Relaxed structures from a DFT study of interstitial H at the 30° Shockley partial in Ge (Fd-3m)

They can include metastable forms and reference structures, such as a clean host or a free molecule. Learned potentials proposed many of the starting structures, and made any amorphous part.

The defect in the perfect supercell (Ge576H, charge +1), relaxed in r2SCAN:
577
Lattice="20.8635 -19.6703 0 20.8635 19.6703 0 0 0 16.0607" pbc="T T T"
Ge 20.863 -17.21 -0.001
Ge 16.229 -13.931 0
Ge 23.181 -13.934 0
Ge 18.547 -13.112 0
Ge 25.499 -13.114 -0.001
Ge 11.591 -10.653 -0.001
Ge 18.546 -10.655 0
Ge 25.5 -10.657 0
Ge 13.91 -9.835 -0.001
Ge 20.865 -9.836 0.001
Ge 13.909 -7.376 -0.001
Ge 20.865 -7.379 0.002
Ge 27.809 -7.379 0.012
Ge 16.229 -6.558 0
Ge 23.183 -6.558 0.002
Ge 30.122 -6.557 0.013
Ge 16.227 -4.099 -0.001
Ge 23.183 -4.101 0.003
Ge 30.136 -4.098 0.007
Ge 37.091 -4.097 0
Ge 18.546 -3.28 0
Ge 25.501 -3.279 0.002
Ge 32.449 -3.264 0.013
Ge 18.545 -0.822 -0.001
Ge 25.501 -0.821 0.003
Ge 32.453 -0.81 0.012
Ge 20.863 0 -0.001
Ge 27.819 0.001 0.002
Ge 27.819 2.459 0.002
Ge 34.774 2.461 0
Ge 16.228 3.263 0.003
Ge 23.18 3.28 -0.002
Ge 30.137 3.28 0
Ge 37.092 3.281 -0.001
Ge 16.23 5.716 0.006
Ge 30.137 5.739 0
Ge 32.455 6.558 -0.001
Ge 11.592 9.014 0.001
Ge 13.885 12.311 0.02
Ge 20.882 12.298 0.005
Ge 23.195 13.119 0.001
Ge 19.705 -16.39 2.006
Ge 19.705 -13.933 2.007
Ge 26.658 -13.934 2.007
Ge 15.07 -13.112 2.007
Ge 22.023 -13.114 2.007
Ge 15.069 -10.653 2.007
Ge 22.023 -10.657 2.008
Ge 28.976 -10.656 2.008
Ge 10.432 -9.834 2.006
Ge 17.388 -9.835 2.007
Ge 24.341 -9.837 2.008
Ge 31.292 -9.834 2.005
Ge 10.431 -7.375 2.005
Ge 17.387 -7.377 2.008
Ge 24.337 -7.38 2.014
Ge 31.297 -7.375 2.019
Ge 12.751 -6.557 2.006
Ge 19.707 -6.558 2.009
Ge 26.652 -6.558 2.015
Ge 33.616 -6.558 2.038
Ge 5.794 -4.096 2.004
Ge 12.748 -4.099 2.006
Ge 19.705 -4.101 2.008
Ge 26.659 -4.1 2.015
Ge 33.613 -4.1 2.018
Ge 8.113 -3.277 2.005
Ge 15.067 -3.28 2.006
Ge 22.024 -3.279 2.009
Ge 28.977 -3.278 2.012
Ge 35.929 -3.275 2.004
Ge 1.157 -0.817 2.005
Ge 8.111 -0.819 2.005
Ge 15.066 -0.822 2.006
Ge 22.023 -0.821 2.009
Ge 28.978 -0.82 2.014
Ge 35.931 -0.817 2.007
Ge 3.476 0.002 2.004
Ge 10.43 0 2.005
Ge 17.387 -0.007 2.008
Ge 24.342 0 2.009
Ge 31.293 0.008 2.015
Ge 38.25 0.002 2.005
Ge 17.387 2.449 2.01
Ge 3.476 2.459 2.006
Ge 10.429 2.458 2.005
Ge 24.341 2.458 2.007
Ge 31.295 2.465 2.013
Ge 38.25 2.46 2.007
Ge 5.794 3.279 2.005
Ge 12.747 3.278 2.004
Ge 19.702 3.28 2.003
Ge 26.659 3.279 2.008
Ge 33.615 3.281 2.007
Ge 12.748 5.737 2.004
Ge 19.701 5.74 2.002
Ge 26.658 5.738 2.006
Ge 33.615 5.739 2.007
Ge 8.113 6.556 2.005
Ge 15.065 6.559 1.999
Ge 22.02 6.56 2.003
Ge 28.977 6.558 2.006
Ge 15.061 9.021 1.99
Ge 22.017 9.017 2.001
Ge 28.976 9.017 2.006
Ge 17.38 9.841 1.991
Ge 24.338 9.839 2.002
Ge 17.378 12.3 1.989
Ge 24.347 12.296 2.008
Ge 19.7 13.117 1.998
Ge 26.664 13.117 2.006
Ge 19.703 15.575 2.003
Ge 22.021 16.396 2.003
Ge 20.863 -17.211 4.014
Ge 23.181 -16.391 4.013
Ge 16.228 -13.932 4.015
Ge 23.182 -13.934 4.015
Ge 18.547 -13.113 4.015
Ge 25.5 -13.115 4.014
Ge 11.591 -10.653 4.014
Ge 18.545 -10.655 4.015
Ge 25.499 -10.657 4.016
Ge 13.91 -9.835 4.015
Ge 20.864 -9.837 4.015
Ge 27.817 -9.837 4.015
Ge 13.909 -7.376 4.014
Ge 20.863 -7.38 4.019
Ge 27.817 -7.379 4.024
Ge 9.276 -6.556 4.013
Ge 16.228 -6.558 4.015
Ge 23.182 -6.558 4.02
Ge 30.134 -6.559 4.021
Ge 9.271 -4.097 4.012
Ge 16.227 -4.099 4.015
Ge 23.183 -4.101 4.019
Ge 30.139 -4.1 4.024
Ge 37.088 -4.097 4.013
Ge 4.635 -3.276 4.011
Ge 11.59 -3.278 4.013
Ge 18.547 -3.283 4.016
Ge 25.501 -3.279 4.02
Ge 32.455 -3.275 4.021
Ge 4.634 -0.818 4.012
Ge 11.588 -0.82 4.013
Ge 18.546 -0.826 4.016
Ge 25.501 -0.821 4.02
Ge 32.456 -0.817 4.023
Ge 39.408 -0.818 4.014
Ge -0.001 0.002 4.012
Ge 6.953 0.001 4.012
Ge 13.907 -0.001 4.013
Ge 20.863 0 4.014
Ge 27.819 0 4.019
Ge 34.774 0.004 4.014
Ge 6.952 2.459 4.013
Ge 13.906 2.458 4.012
Ge 20.862 2.459 4.013
Ge 27.819 2.459 4.018
Ge 34.773 2.462 4.016
Ge 9.271 3.278 4.012
Ge 16.224 3.279 4.01
Ge 23.181 3.28 4.013
Ge 30.136 3.282 4.019
Ge 37.092 3.28 4.014
Ge 9.271 5.737 4.014
Ge 16.223 5.739 4.011
Ge 23.18 5.738 4.012
Ge 30.136 5.74 4.017
Ge 11.589 6.558 4.011
Ge 18.541 6.561 4.007
Ge 25.499 6.559 4.012
Ge 32.455 6.559 4.014
Ge 11.59 9.017 4.013
Ge 18.54 9.019 4.005
Ge 25.497 9.017 4.011
Ge 13.908 9.838 4.001
Ge 20.859 9.84 4.006
Ge 27.817 9.838 4.011
Ge 13.906 12.296 4.047
Ge 20.859 12.297 4.01
Ge 27.821 12.296 4.013
Ge 16.224 13.115 4.001
Ge 23.179 13.118 4.008
Ge 23.179 15.575 4.011
Ge 18.543 16.394 4.01
Ge 19.705 -16.39 6.021
Ge 19.705 -13.933 6.022
Ge 26.658 -13.935 6.022
Ge 15.07 -13.113 6.022
Ge 22.024 -13.114 6.022
Ge 15.068 -10.654 6.022
Ge 22.021 -10.657 6.023
Ge 28.977 -10.656 6.023
Ge 10.432 -9.834 6.021
Ge 17.388 -9.836 6.023
Ge 24.339 -9.837 6.022
Ge 10.433 -7.375 6.021
Ge 17.385 -7.378 6.023
Ge 24.342 -7.38 6.029
Ge 31.298 -7.377 6.036
Ge 12.752 -6.557 6.022
Ge 19.704 -6.56 6.024
Ge 26.663 -6.559 6.03
Ge 5.794 -4.096 6.019
Ge 12.748 -4.098 6.021
Ge 19.705 -4.102 6.024
Ge 26.662 -4.102 6.03
Ge 33.615 -4.1 6.035
Ge 8.112 -3.277 6.019
Ge 15.068 -3.28 6.021
Ge 22.023 -3.279 6.024
Ge 28.981 -3.28 6.03
Ge 35.932 -3.276 6.021
Ge 1.158 -0.818 6.02
Ge 8.111 -0.819 6.02
Ge 15.066 -0.821 6.02
Ge 22.022 -0.821 6.023
Ge 28.98 -0.822 6.03
Ge 35.932 -0.818 6.023
Ge 3.476 0.002 6.019
Ge 10.43 -0.001 6.019
Ge 17.386 -0.003 6.019
Ge 24.34 0.001 6.024
Ge 31.298 -0.001 6.03
Ge 38.25 0.003 6.021
Ge 3.476 2.459 6.021
Ge 10.429 2.458 6.02
Ge 17.385 2.455 6.017
Ge 24.34 2.459 6.023
Ge 31.297 2.46 6.028
Ge 38.25 2.461 6.022
Ge 5.794 3.278 6.021
Ge 12.747 3.278 6.019
Ge 19.702 3.28 6.018
Ge 26.658 3.28 6.023
Ge 33.614 3.283 6.021
Ge 12.747 5.737 6.02
Ge 19.701 5.739 6.018
Ge 26.658 5.738 6.022
Ge 33.613 5.741 6.022
Ge 8.112 6.556 6.021
Ge 15.066 6.557 6.018
Ge 22.02 6.56 6.017
Ge 28.976 6.561 6.022
Ge 15.065 9.016 6.01
Ge 22.018 9.018 6.017
Ge 28.975 9.018 6.02
Ge 10.431 9.834 6.022
Ge 17.382 9.839 6.011
Ge 24.338 9.839 6.017
Ge 17.384 12.297 6.01
Ge 24.341 12.296 6.015
Ge 19.703 13.117 6.017
Ge 26.66 13.117 6.017
Ge 19.702 15.575 6.02
Ge 22.02 16.395 6.018
Ge 33.614 -6.557 6.051
Ge 20.863 -17.21 8.029
Ge 23.181 -16.391 8.028
Ge 16.228 -13.931 8.03
Ge 23.181 -13.934 8.03
Ge 18.547 -13.113 8.03
Ge 25.499 -13.115 8.029
Ge 11.59 -10.653 8.029
Ge 18.546 -10.655 8.031
Ge 25.495 -10.658 8.03
Ge 13.91 -9.835 8.03
Ge 20.865 -9.837 8.031
Ge 27.811 -9.837 8.027
Ge 13.909 -7.376 8.03
Ge 20.862 -7.379 8.032
Ge 27.827 -7.38 8.041
Ge 9.273 -6.556 8.027
Ge 16.228 -6.558 8.031
Ge 23.18 -6.558 8.032
Ge 30.151 -6.561 8.047
Ge 9.27 -4.097 8.027
Ge 16.226 -4.099 8.03
Ge 23.182 -4.1 8.033
Ge 30.144 -4.104 8.043
Ge 37.089 -4.098 8.032
Ge 4.636 -3.275 8.026
Ge 11.59 -3.279 8.028
Ge 18.546 -3.281 8.03
Ge 25.5 -3.279 8.034
Ge 32.463 -3.29 8.047
Ge 4.635 -0.818 8.027
Ge 11.588 -0.821 8.027
Ge 18.545 -0.823 8.029
Ge 25.5 -0.821 8.033
Ge 32.46 -0.826 8.041
Ge 39.409 -0.817 8.029
Ge -0.001 0.003 8.027
Ge 6.953 0.001 8.027
Ge 13.907 -0.002 8.027
Ge 20.863 0 8.029
Ge 27.818 0.001 8.033
Ge 34.772 0.008 8.027
Ge 6.952 2.458 8.028
Ge 13.906 2.456 8.026
Ge 20.862 2.459 8.028
Ge 27.818 2.459 8.032
Ge 34.773 2.466 8.029
Ge 9.27 3.278 8.027
Ge 16.226 3.271 8.023
Ge 23.18 3.28 8.028
Ge 30.136 3.282 8.031
Ge 37.092 3.281 8.03
Ge 9.271 5.736 8.03
Ge 16.228 5.727 8.023
Ge 23.179 5.739 8.028
Ge 30.136 5.741 8.03
Ge 11.588 6.558 8.026
Ge 18.542 6.56 8.023
Ge 25.498 6.56 8.027
Ge 32.455 6.559 8.03
Ge 11.591 9.017 8.033
Ge 18.539 9.02 8.026
Ge 25.497 9.017 8.026
Ge 20.859 9.839 8.023
Ge 27.816 9.838 8.027
Ge 13.906 9.851 8.006
Ge 20.872 12.297 8.022
Ge 27.817 12.296 8.026
Ge 16.211 13.112 8.006
Ge 23.187 13.118 8.021
Ge 23.181 15.576 8.025
Ge 18.542 16.395 8.025
Ge 13.885 12.311 8.094
Ge 19.706 -16.389 10.037
Ge 19.705 -13.932 10.038
Ge 26.658 -13.935 10.037
Ge 15.07 -13.112 10.038
Ge 22.024 -13.113 10.037
Ge 15.069 -10.654 10.038
Ge 22.023 -10.657 10.039
Ge 28.968 -10.657 10.034
Ge 10.431 -9.834 10.036
Ge 17.388 -9.835 10.038
Ge 24.341 -9.837 10.039
Ge 31.277 -9.824 10.027
Ge 10.431 -7.375 10.036
Ge 17.387 -7.377 10.039
Ge 24.338 -7.38 10.039
Ge 12.75 -6.557 10.037
Ge 19.706 -6.558 10.04
Ge 26.654 -6.558 10.038
Ge 5.793 -4.096 10.034
Ge 12.748 -4.099 10.036
Ge 19.705 -4.1 10.039
Ge 26.661 -4.1 10.042
Ge 8.112 -3.278 10.035
Ge 15.067 -3.28 10.037
Ge 22.023 -3.279 10.039
Ge 28.979 -3.279 10.043
Ge 35.915 -3.264 10.026
Ge 1.159 -0.816 10.035
Ge 8.11 -0.82 10.035
Ge 15.066 -0.821 10.036
Ge 22.022 -0.821 10.039
Ge 28.979 -0.821 10.042
Ge 35.931 -0.809 10.034
Ge 3.477 0.002 10.034
Ge 10.429 -0.002 10.035
Ge 17.386 -0.004 10.035
Ge 24.341 0.001 10.039
Ge 31.295 0.006 10.037
Ge 38.251 0.004 10.037
Ge 3.476 2.459 10.036
Ge 10.428 2.456 10.035
Ge 17.385 2.453 10.034
Ge 24.34 2.459 10.038
Ge 31.296 2.463 10.038
Ge 38.252 2.461 10.037
Ge 5.794 3.278 10.036
Ge 12.747 3.274 10.034
Ge 19.702 3.28 10.034
Ge 26.658 3.28 10.038
Ge 33.615 3.281 10.038
Ge 12.746 5.732 10.034
Ge 19.701 5.738 10.034
Ge 26.657 5.738 10.037
Ge 33.614 5.74 10.038
Ge 15.068 6.542 10.026
Ge 8.112 6.555 10.037
Ge 22.019 6.56 10.034
Ge 28.976 6.559 10.037
Ge 15.065 8.997 9.998
Ge 22.019 9.018 10.033
Ge 28.975 9.017 10.036
Ge 17.379 9.841 10.032
Ge 24.338 9.839 10.032
Ge 17.402 12.303 9.998
Ge 24.343 12.296 10.032
Ge 19.718 13.12 10.026
Ge 26.661 13.116 10.033
Ge 19.706 15.578 10.033
Ge 22.024 16.397 10.033
Ge 31.35 -7.366 10.056
Ge 33.622 -4.153 10.055
Ge 33.703 -6.62 10.202
Ge 20.87 -19.66 12.043
Ge 20.867 -17.205 12.044
Ge 23.184 -16.388 12.044
Ge 16.229 -13.931 12.046
Ge 23.183 -13.932 12.045
Ge 18.547 -13.112 12.045
Ge 25.5 -13.113 12.044
Ge 11.591 -10.653 12.044
Ge 18.546 -10.655 12.046
Ge 25.5 -10.657 12.047
Ge 13.91 -9.835 12.045
Ge 20.865 -9.836 12.046
Ge 27.816 -9.836 12.044
Ge 13.909 -7.376 12.045
Ge 20.865 -7.379 12.047
Ge 27.813 -7.379 12.045
Ge 9.273 -6.556 12.043
Ge 16.228 -6.558 12.046
Ge 23.183 -6.558 12.048
Ge 30.127 -6.561 12.03
Ge 9.27 -4.098 12.043
Ge 16.227 -4.099 12.045
Ge 23.183 -4.101 12.048
Ge 37.101 -4.06 12.025
Ge 4.634 -3.277 12.041
Ge 11.589 -3.279 12.043
Ge 18.546 -3.281 12.046
Ge 25.501 -3.279 12.048
Ge 32.455 -3.268 12.03
Ge 4.633 -0.82 12.043
Ge 11.588 -0.821 12.043
Ge 18.545 -0.823 12.045
Ge 25.501 -0.821 12.048
Ge 32.454 -0.813 12.044
Ge 39.418 -0.807 12.045
Ge 6.951 -0.003 12.043
Ge 13.907 -0.002 12.043
Ge 20.863 0 12.045
Ge 27.819 0.001 12.047
Ge 34.773 0.004 12.043
Ge 6.948 2.453 12.043
Ge 13.906 2.457 12.043
Ge 20.861 2.459 12.044
Ge 27.818 2.459 12.047
Ge 34.774 2.462 12.046
Ge 9.266 3.268 12.043
Ge 16.226 3.273 12.038
Ge 23.18 3.28 12.044
Ge 30.137 3.28 12.046
Ge 37.093 3.281 12.044
Ge 9.265 5.724 12.045
Ge 16.224 5.73 12.044
Ge 23.179 5.738 12.043
Ge 30.136 5.739 12.046
Ge 11.58 6.538 12.042
Ge 18.539 6.559 12.038
Ge 25.498 6.56 12.043
Ge 32.455 6.558 12.045
Ge 11.559 8.992 12.026
Ge 18.541 9.018 12.042
Ge 25.497 9.018 12.042
Ge 13.885 9.731 12.005
Ge 20.86 9.841 12.038
Ge 27.816 9.838 12.042
Ge 20.868 12.299 12.043
Ge 27.817 12.296 12.042
Ge 23.184 13.117 12.037
Ge 16.318 13.171 12.005
Ge 23.18 15.575 12.042
Ge 18.558 16.41 12.041
Ge 30.14 -4.101 12.052
Ge 14.167 12.111 12.501
H 14.95 11.558 13.828
Ge 5.792 -4.097 14.05
Ge 35.931 -3.28 14.048
Ge 12.743 3.273 14.05
Ge 19.702 3.28 14.05
Ge 19.7 5.738 14.048
Ge 22.018 6.56 14.049
Ge 15.057 8.978 14.036
Ge 22.019 9.019 14.047
Ge 10.435 9.836 14.048
Ge 24.338 9.839 14.048
Ge 17.366 9.851 14.031
Ge 17.418 12.318 14.036
Ge 24.34 12.296 14.048
Ge 26.659 13.115 14.049
Ge 22.024 16.401 14.049
Ge 19.705 -16.39 14.052
Ge 19.705 -13.932 14.053
Ge 26.658 -13.933 14.053
Ge 15.07 -13.113 14.053
Ge 22.023 -13.113 14.053
Ge 15.069 -10.654 14.053
Ge 22.023 -10.656 14.054
Ge 28.981 -10.654 14.052
Ge 10.432 -9.834 14.051
Ge 17.388 -9.835 14.053
Ge 24.341 -9.836 14.054
Ge 10.431 -7.375 14.051
Ge 17.387 -7.377 14.054
Ge 24.342 -7.379 14.057
Ge 31.256 -7.371 14.057
Ge 12.751 -6.557 14.052
Ge 19.706 -6.558 14.054
Ge 26.66 -6.559 14.056
Ge 33.537 -6.502 14.115
Ge 12.748 -4.098 14.051
Ge 19.705 -4.101 14.054
Ge 26.661 -4.101 14.058
Ge 33.594 -4.062 14.057
Ge 8.111 -3.279 14.05
Ge 15.068 -3.28 14.052
Ge 22.024 -3.279 14.054
Ge 28.978 -3.279 14.055
Ge 1.161 -0.813 14.051
Ge 8.109 -0.822 14.05
Ge 15.066 -0.821 14.051
Ge 22.023 -0.821 14.054
Ge 28.979 -0.821 14.057
Ge 35.931 -0.822 14.051
Ge 3.478 0.005 14.05
Ge 10.428 -0.004 14.051
Ge 17.386 -0.002 14.051
Ge 24.341 0 14.054
Ge 31.297 0.001 14.055
Ge 38.249 0.003 14.051
Ge 3.477 2.461 14.052
Ge 10.426 2.453 14.051
Ge 17.384 2.455 14.05
Ge 24.34 2.458 14.053
Ge 31.297 2.46 14.055
Ge 38.25 2.461 14.053
Ge 5.795 3.28 14.051
Ge 26.658 3.28 14.053
Ge 33.614 3.281 14.053
Ge 12.749 5.729 14.052
Ge 26.658 5.738 14.052
Ge 33.614 5.739 14.053
Ge 15.074 6.53 14.063
Ge 8.112 6.557 14.051
Ge 28.976 6.559 14.052
Ge 28.976 9.017 14.051
Ge 19.731 13.119 14.062
Ge 19.711 15.576 14.051
Ge 18.534 9.023 16.043
Ge 13.904 9.844 16.033
Ge 16.217 13.117 16.032
Ge 20.863 -19.666 16.057
Ge 23.181 -16.391 16.059
Ge 27.817 -9.837 16.059
Ge 9.273 -6.556 16.058
Ge 9.27 -4.098 16.058
Ge 4.636 -3.275 16.057
Ge 11.589 -3.28 16.059
Ge 4.635 -0.818 16.058
Ge 11.588 -0.822 16.059
Ge 39.409 -0.817 16.058
Ge 6.953 0.001 16.058
Ge 13.906 -0.003 16.058
Ge 34.774 0.003 16.058
Ge 6.952 2.458 16.059
Ge 13.906 2.455 16.059
Ge 20.862 2.458 16.059
Ge 9.27 3.277 16.058
Ge 9.271 5.736 16.058
Ge 23.179 5.738 16.057
Ge 11.588 6.555 16.055
Ge 18.539 6.561 16.052
Ge 25.498 6.559 16.058
Ge 25.497 9.017 16.057
Ge 20.857 9.841 16.051
Ge 27.817 9.837 16.058
Ge 27.817 12.295 16.058
Ge 23.181 15.576 16.057
Ge 18.545 16.396 16.054
